Relaxed surfaces of GeI2SrCa2 (Fddd)

Miller indices refer to the conventional cell with roughly a = 9.3 Å, b = 12.8 Å, c = 27.5 Å. A slab's termination, or an adsorbate's site, needn't be the most stable one. Unless it was free, the lattice is the bulk crystal's, which may come from another functional.

A (010) slab (16 Ca, 8 Ge, 16 I and 8 Sr atoms), relaxed in r2SCAN+rVV10:
48
Lattice="9.2695 0 0 -4.6348 13.6282 0 0 0 26.0024" pbc="T T F"
I 5.612 3.137 7.923
I 1.34 3.677 7.923
Sr -1.556 10.244 7.954
Sr 3.873 10.198 7.954
Ge 5.828 7.849 8.099
Ge -3.511 12.593 8.099
Ca 3.113 0.884 8.202
Ca 3.839 5.93 8.202
I 1.248 7.998 8.232
I 1.07 12.445 8.232
Ca 8.26 0.842 8.531
Ca -1.308 5.972 8.531
Ca 6.05 7.762 10.989
Ca -3.733 12.681 10.989
Sr 0.794 3.41 11.316
Sr 6.158 3.404 11.316
I 3.473 10.029 11.344
I -1.156 10.413 11.344
Ge 8.104 1.062 11.395
I 3.464 1.21 11.446
I 3.489 5.605 11.446
Ge -1.151 5.752 11.395
Ca 0.939 7.736 11.714
Ca 1.378 12.707 11.714
Ca 7.891 0.922 14.289
Ca -0.939 5.892 14.289
Ge 1.151 7.876 14.607
I 5.781 8.024 14.556
I -3.464 12.419 14.556
Ge 1.166 12.566 14.607
I 1.156 3.215 14.658
I 5.796 3.599 14.658
Sr -0.794 10.218 14.686
Sr 3.111 10.224 14.686
Ca 3.733 0.947 15.013
Ca 3.219 5.867 15.013
Ca 1.308 7.657 17.471
Ca 1.01 12.786 17.471
I 8.2 1.183 17.77
I -1.248 5.631 17.77
Ca 5.431 7.698 17.801
Ca -3.113 12.744 17.801
Ge 3.511 1.035 17.904
Ge 3.441 5.779 17.904
Sr 1.556 3.384 18.048
Sr 5.396 3.43 18.048
I -1.34 9.952 18.079
I 3.658 10.491 18.079

A (010) slab with CO added as an adsorbate (1 C, 16 Ca, 8 Ge, 16 I, 1 O and 8 Sr atoms), relaxed in r2SCAN+rVV10 with the first 24 atoms held:
50
Lattice="9.2695 0 0 -4.6348 13.6282 0 0 0 26.0024" pbc="T T F"
I 5.612 3.137 6.673
I 1.34 3.677 6.673
Sr -1.556 10.244 6.704
Sr 3.873 10.198 6.704
Ge 5.828 7.849 6.849
Ge -3.511 12.593 6.849
Ca 3.113 0.884 6.952
Ca 3.839 5.93 6.952
I 1.248 7.998 6.982
I 1.07 12.445 6.982
Ca 8.26 0.842 7.281
Ca -1.308 5.972 7.281
Ca 6.05 7.762 9.739
Ca -3.733 12.681 9.739
Ge 8.104 1.062 10.145
Sr 0.794 3.41 10.066
Sr 6.158 3.404 10.066
Ge -1.151 5.752 10.145
I 3.473 10.029 10.094
I -1.156 10.413 10.094
I 3.464 1.21 10.196
I 3.489 5.605 10.196
Ca 0.939 7.736 10.464
Ca 1.378 12.707 10.464
Ca 7.885 0.921 13.044
Ca -0.93 5.889 13.041
I 5.782 8.023 13.314
I -3.468 12.415 13.326
Ge 1.141 12.564 13.343
I 1.189 3.209 13.442
I 5.752 3.597 13.382
Ge 1.157 7.876 13.359
Sr -0.803 10.207 13.438
Sr 3.107 10.228 13.425
Ca 3.686 0.913 13.703
Ca 3.214 5.856 13.774
Ca 1.345 7.682 16.225
Ca 1.033 12.784 16.182
I 8.118 1.239 16.351
I -1.221 5.66 16.497
Ge 3.515 1.031 16.62
Ca 5.454 7.715 16.558
Sr 5.443 3.483 16.747
Ge 3.476 5.794 16.667
Ca -3.097 12.664 16.693
I 3.638 10.48 16.819
I -1.275 9.946 16.856
Sr 1.542 3.444 16.982
C 1.862 0.838 18.16
O 1.565 1.807 18.832

A (010) slab with CO added as an adsorbate (1 C, 16 Ca, 8 Ge, 16 I, 1 O and 8 Sr atoms), relaxed in r2SCAN+rVV10 with the first 24 atoms held:
50
Lattice="9.2695 0 0 -4.6348 13.6282 0 0 0 26.0024" pbc="T T F"
I 5.612 3.137 6.673
I 1.34 3.677 6.673
Sr -1.556 10.244 6.704
Sr 3.873 10.198 6.704
Ge 5.828 7.849 6.849
Ge -3.511 12.593 6.849
Ca 3.113 0.884 6.952
Ca 3.839 5.93 6.952
I 1.248 7.998 6.982
I 1.07 12.445 6.982
Ca 8.26 0.842 7.281
Ca -1.308 5.972 7.281
Ca 6.05 7.762 9.739
Ca -3.733 12.681 9.739
Ge 8.104 1.062 10.145
Sr 0.794 3.41 10.066
Sr 6.158 3.404 10.066
Ge -1.151 5.752 10.145
I 3.473 10.029 10.094
I -1.156 10.413 10.094
I 3.464 1.21 10.196
I 3.489 5.605 10.196
Ca 0.939 7.736 10.464
Ca 1.378 12.707 10.464
Ca 7.901 0.916 13.039
Ca -0.945 5.909 13.031
Ge 1.152 7.887 13.345
I 5.758 8.01 13.255
I 1.155 3.203 13.395
I 5.778 3.59 13.39
Sr -0.806 10.225 13.447
Sr 3.108 10.24 13.442
I -3.463 12.428 13.357
Ge 1.159 12.586 13.384
Ca 3.711 0.919 13.669
Ca 3.207 5.88 13.736
Ca 1.281 7.699 16.212
Ca 1.103 12.847 16.303
Ge 3.483 1.108 16.544
I -1.244 5.615 16.467
Ca 5.399 7.72 16.509
I 8.201 1.243 16.619
Ge 3.413 5.784 16.633
Sr 1.505 3.443 16.737
Sr 5.418 3.514 16.746
I -1.427 9.778 16.714
I 3.623 10.485 16.828
Ca -3.123 12.74 16.763
C -1.07 12.993 17.882
O 0.02 12.617 18.309

A (010) slab with CO added as an adsorbate (1 C, 16 Ca, 8 Ge, 16 I, 1 O and 8 Sr atoms), relaxed in r2SCAN+rVV10 with the first 24 atoms held:
50
Lattice="9.2695 0 0 -4.6348 13.6282 0 0 0 26.0024" pbc="T T F"
I 5.612 3.137 6.673
I 1.34 3.677 6.673
Sr -1.556 10.244 6.704
Sr 3.873 10.198 6.704
Ge 5.828 7.849 6.849
Ge -3.511 12.593 6.849
Ca 3.113 0.884 6.952
Ca 3.839 5.93 6.952
I 1.248 7.998 6.982
I 1.07 12.445 6.982
Ca 8.26 0.842 7.281
Ca -1.308 5.972 7.281
Ca 6.05 7.762 9.739
Ca -3.733 12.681 9.739
Ge 8.104 1.062 10.145
Sr 0.794 3.41 10.066
Sr 6.158 3.404 10.066
Ge -1.151 5.752 10.145
I 3.473 10.029 10.094
I -1.156 10.413 10.094
I 3.464 1.21 10.196
I 3.489 5.605 10.196
Ca 0.939 7.736 10.464
Ca 1.378 12.707 10.464
Ca 7.884 0.918 13.042
Ca -0.937 5.891 13.043
I -3.465 12.411 13.311
I 1.209 3.218 13.38
I 5.763 3.594 13.421
Ge 1.177 7.868 13.351
I 5.781 8.023 13.358
Sr -0.79 10.208 13.427
Sr 3.118 10.229 13.438
Ge 1.161 12.559 13.358
Ca 3.271 5.889 13.704
Ca 3.734 0.945 13.777
Ca 1.251 7.665 16.192
Ca 0.981 12.766 16.226
I -1.155 5.538 16.339
I 8.181 1.154 16.482
Ge 3.438 5.778 16.623
Ca -3.137 12.726 16.562
Ge 3.48 1.006 16.674
Sr 1.523 3.322 16.74
Ca 5.357 7.806 16.76
I -1.337 9.943 16.819
Sr 5.398 3.394 16.92
I 3.581 10.513 16.864
C 5.079 5.603 18.222
O 5.536 6.649 18.666

A (010) slab with CO added as an adsorbate (1 C, 16 Ca, 8 Ge, 16 I, 1 O and 8 Sr atoms), relaxed in r2SCAN+rVV10 with the first 24 atoms held:
50
Lattice="9.2695 0 0 -4.6348 13.6282 0 0 0 26.0024" pbc="T T F"
I 5.612 3.137 6.673
I 1.34 3.677 6.673
Sr -1.556 10.244 6.704
Sr 3.873 10.198 6.704
Ge 5.828 7.849 6.849
Ge -3.511 12.593 6.849
Ca 3.113 0.884 6.952
Ca 3.839 5.93 6.952
I 1.248 7.998 6.982
I 1.07 12.445 6.982
Ca 8.26 0.842 7.281
Ca -1.308 5.972 7.281
Ca 6.05 7.762 9.739
Ca -3.733 12.681 9.739
Ge 8.104 1.062 10.145
Sr 0.794 3.41 10.066
Sr 6.158 3.404 10.066
Ge -1.151 5.752 10.145
I 3.473 10.029 10.094
I -1.156 10.413 10.094
I 3.464 1.21 10.196
I 3.489 5.605 10.196
Ca 0.939 7.736 10.464
Ca 1.378 12.707 10.464
Ca 7.883 0.916 13.042
Ca -0.94 5.889 13.037
I 5.781 8.026 13.322
I -3.446 12.415 13.263
I 1.224 3.23 13.372
Ge 1.152 7.872 13.359
Sr -0.791 10.212 13.421
Sr 3.107 10.226 13.431
Ge 1.159 12.56 13.364
I 5.788 3.593 13.451
Ca 3.772 0.944 13.693
Ca 3.228 5.872 13.776
Ca 1.293 7.676 16.22
I 8.277 1.187 16.314
Ca 0.941 12.699 16.299
I -1.282 5.663 16.512
Ca -3.183 12.752 16.455
Ge 3.454 1.047 16.598
Ca 5.403 7.717 16.567
Sr 1.491 3.454 16.748
Ge 3.411 5.799 16.679
I -1.346 10.015 16.826
I 3.668 10.496 16.819
Sr 5.375 3.464 16.97
C 5.269 0.742 18.018
O 5.567 1.681 18.716

A (010) slab with CO added as an adsorbate (1 C, 16 Ca, 8 Ge, 16 I, 1 O and 8 Sr atoms), relaxed in r2SCAN+rVV10 with the first 24 atoms held:
50
Lattice="9.2695 0 0 -4.6348 13.6282 0 0 0 26.0024" pbc="T T F"
I 5.612 3.137 6.673
I 1.34 3.677 6.673
Sr -1.556 10.244 6.704
Sr 3.873 10.198 6.704
Ge 5.828 7.849 6.849
Ge -3.511 12.593 6.849
Ca 3.113 0.884 6.952
Ca 3.839 5.93 6.952
I 1.248 7.998 6.982
I 1.07 12.445 6.982
Ca 8.26 0.842 7.281
Ca -1.308 5.972 7.281
Ca 6.05 7.762 9.739
Ca -3.733 12.681 9.739
Ge 8.104 1.062 10.145
Sr 0.794 3.41 10.066
Sr 6.158 3.404 10.066
Ge -1.151 5.752 10.145
I 3.473 10.029 10.094
I -1.156 10.413 10.094
I 3.464 1.21 10.196
I 3.489 5.605 10.196
Ca 0.939 7.736 10.464
Ca 1.378 12.707 10.464
Ca 7.893 0.919 13.041
Ca -0.937 5.897 13.039
I 5.783 8.025 13.31
I -3.462 12.413 13.279
I 1.172 3.211 13.407
I 5.787 3.593 13.402
Ge 1.156 7.876 13.355
Sr -0.793 10.215 13.439
Sr 3.111 10.226 13.43
Ge 1.16 12.569 13.36
Ca 3.72 0.931 13.75
Ca 3.226 5.871 13.756
Ca 1.324 7.672 16.22
Ca 1.027 12.777 16.22
I 8.197 1.206 16.484
I -1.237 5.639 16.504
Ge 3.452 5.779 16.646
Ca 5.438 7.706 16.559
Ca -3.129 12.724 16.59
Ge 3.513 1.025 16.669
Sr 1.559 3.402 16.79
Sr 5.415 3.445 16.79
I -1.317 9.955 16.826
I 3.635 10.471 16.81
C -2.691 13.571 18.84
O 2.133 0.362 19.893
